Relaxed surfaces of ScP2Li3 (P-3m1)

Miller indices refer to the conventional cell with roughly a = 4.0 Å, c = 6.5 Å. A slab's termination, or an adsorbate's site, needn't be the most stable one. Unless it was free, the lattice is the bulk crystal's, which may come from another functional.

A (0001) slab (12 Li, 8 P and 4 Sc atoms), relaxed in r2SCAN:
24
Lattice="4.0011 0 0 0 6.93 0 0 0 27.5554" pbc="T T F"
Li 0 6.907 7.818
Li 0 2.491 8.327
Li 2.001 5.624 8.609
P 2.001 1.1 8.945
P 0 4.669 9.206
Sc 2.001 3.43 10.569
Sc 0 0.007 10.668
P 0 2.296 12.112
P 2.001 5.789 12.16
Li 0 4.609 12.739
Li 2.001 1.163 12.826
Li 2.001 3.516 13.758
Li 0 6.879 13.797
Li 0 2.302 14.729
Li 2.001 5.786 14.816
P 2.001 1.169 15.444
P 0 4.606 15.395
Sc 2.001 3.458 16.887
Sc 0 0.035 16.987
P 2.001 5.726 18.349
P 0 2.365 18.611
Li 0 4.771 18.946
Li 2.001 0.974 19.228
Li 2.001 3.488 19.738

A (0001) slab (6 Li, 4 P and 2 Sc atoms), relaxed in r2SCAN with the first 5 atoms held:
12
Lattice="4.0011 0 0 -2.0005 3.465 0 0 0 26.5672" pbc="T T F"
P 0 2.31 12.136
Li 2.001 1.155 12.79
Li 0 0 13.778
Li 0 2.31 14.766
P 2.001 1.155 15.42
Li 0 0 7.741
P 2.001 1.155 8.936
Li 0 2.31 8.991
Sc 0 0 10.717
Sc 0 0 17.029
P 0 2.31 18.351
Li 2.001 1.155 19.253

A (01-11) slab (30 Li, 20 P and 10 Sc atoms), relaxed in r2SCAN:
60
Lattice="7.4865 0 0 2.1383 7.7111 0 0 0 30.0959" pbc="T T F"
Li 4.772 6.984 7.791
Li 4.689 0.934 7.872
Li 5.667 4.496 7.854
P 7.262 6.282 8.628
P 6.363 2.396 8.732
Sc 7.481 0.005 9.227
P 2.338 1.375 9.182
Sc 1.089 3.842 9.164
P 3.41 5.334 9.173
Li 4.009 3.044 9.623
Li 5.064 6.894 10.036
Li 4.766 0.8 10.403
Li 5.833 4.565 10.375
Li 7.702 6.164 11.04
Li 6.682 2.303 11.092
P 7.244 0.056 11.788
P 8.339 3.926 11.756
Sc 2.171 1.491 11.998
Sc 3.222 5.318 11.991
P 4.47 2.913 12.224
P 5.549 6.765 12.333
Li 5.033 0.695 12.979
Li 6.104 4.521 12.964
Li 8.016 6.092 13.532
Li 6.969 2.209 13.558
Li 1.369 3.78 14.085
Li 2.452 7.616 14.082
P 1.923 1.544 14.761
P 2.995 5.397 14.774
Sc 4.273 2.972 15.04
Sc 5.349 6.815 15.056
P 5.561 0.533 15.335
P 6.627 4.391 15.322
Li 7.17 2.172 16.014
Li 8.253 6.008 16.011
Li 2.653 7.579 16.538
Li 1.607 3.696 16.564
Li 2.451 1.381 17.116
Li 3.519 5.267 17.132
P 4.074 3.023 17.763
P 5.153 6.874 17.872
Sc 5.313 0.586 18.098
Sc 6.401 4.47 18.105
P 7.727 2.021 18.308
P 8.77 5.861 18.34
Li 2.941 7.485 19.004
Li 1.921 3.624 19.056
Li 2.718 1.277 19.693
Li 3.789 5.223 19.72
Li 4.558 2.893 20.06
Li 5.613 6.744 20.473
P 5.146 0.701 20.914
Sc 7.49 2.072 20.869
P 6.212 4.454 20.923
Sc 8.534 5.945 20.932
P 3.259 7.392 21.364
P 2.361 3.506 21.468
Li 2.795 1.143 22.224
Li 3.955 5.292 22.242
Li 4.85 2.804 22.305

A (01-13) slab (36 Li, 24 P and 12 Sc atoms), relaxed in r2SCAN:
72
Lattice="8.0021 0 0 -2.0005 12.1695 0 0 0 25.7101" pbc="T T F"
Li 2.169 0.176 7.512
Li 5.84 0.152 7.529
Li 0.03 6.626 7.727
P 5.993 11.104 7.719
P 2.003 10.872 7.812
Li -0.003 1.592 7.882
Sc 4.039 9.423 8.479
Sc -0.058 9.53 8.526
Li 4.024 6.205 8.749
P 1.982 7.41 8.912
P 6.052 7.472 8.866
P 1.964 1.838 9.388
P 6.033 1.829 9.392
Li 3.997 2.973 9.392
Li 6.25 4.502 9.428
Li 1.758 4.571 9.445
Sc 3.995 0.031 10.074
Sc 5.985 12.073 10.172
Li 0.002 2.659 10.272
Li 0.018 7.078 10.339
Li 1.917 9.006 10.789
Li 3.941 7.557 10.947
Li 6.074 8.966 10.856
P 4 10.347 10.909
P -0.006 10.468 10.94
P 4.017 4.74 11.1
Li 5.978 6.128 11.223
P -0.031 4.728 11.312
Li 2.004 6.062 11.347
Sc 2.11 2.948 12.019
Sc 5.908 2.96 12.017
P -0.034 1.24 12.589
P 4.028 1.205 12.642
Li 4.01 12.038 12.619
Li 1.977 10.552 12.813
Li -0.019 12.131 12.751
Li 6.025 10.497 12.897
Li 0.019 8.918 12.959
P 2.035 7.639 13.121
P 5.975 7.674 13.068
Li 3.992 9.011 13.091
Sc -0.109 5.931 13.691
Sc 4.095 5.919 13.693
Li -0.003 2.817 14.363
P 2.032 4.152 14.398
Li 4.024 2.751 14.487
P 5.986 4.14 14.61
Li 6.061 1.323 14.763
P 0.006 10.58 14.77
P 4.002 10.702 14.801
Li -1.917 12.043 14.921
Li 1.928 12.083 14.854
Li 1.982 1.801 15.371
Li 1.999 6.22 15.438
Sc 2.017 8.976 15.538
Sc 6.008 8.848 15.636
Li 0.243 4.308 16.265
Li 3.753 4.377 16.282
Li 6.005 5.906 16.318
P 0.037 7.041 16.322
P 3.97 7.051 16.318
P 3.951 1.407 16.844
P 0.019 1.469 16.798
Li 5.979 2.674 16.961
Sc 0.058 11.519 17.184
Sc 3.963 11.626 17.231
Li 2.004 7.287 17.828
P 5.999 10.176 17.898
Li 1.971 2.254 17.983
P 2.009 9.944 17.991
Li -0.169 8.704 18.198
Li 4.162 8.728 18.181

A (01-12) slab (15 Li, 10 P and 5 Sc atoms), relaxed in r2SCAN:
30
Lattice="4.0011 0 0 0 9.3843 0 0 0 24.9355" pbc="T T F"
P 2.001 1.814 7.552
Li 0 2.982 7.56
Li 0 6.39 7.589
Sc 0 0.112 8.011
Li 2.001 4.562 8.026
P 2.001 7.558 8.124
P 0 4.44 9.617
Li 0 7.185 9.994
Sc 2.001 2.524 10.11
Li 2.001 5.746 10.088
Li 2.001 8.719 10.243
P 0 0.663 10.559
P 2.001 6.952 12.164
Li 0 8.253 12.381
Li 2.001 0.425 12.468
Sc 0 5.118 12.468
Li 0 1.982 12.555
P 2.001 3.283 12.772
P 0 0.188 14.377
Li 2.001 1.516 14.692
Li 2.001 4.489 14.847
Sc 2.001 7.712 14.826
Li 0 3.05 14.941
P 0 5.795 15.318
P 2.001 2.678 16.812
Sc 0 0.739 16.925
Li 2.001 5.674 16.909
Li 0 3.846 17.347
Li 0 7.253 17.375
P 2.001 8.421 17.384
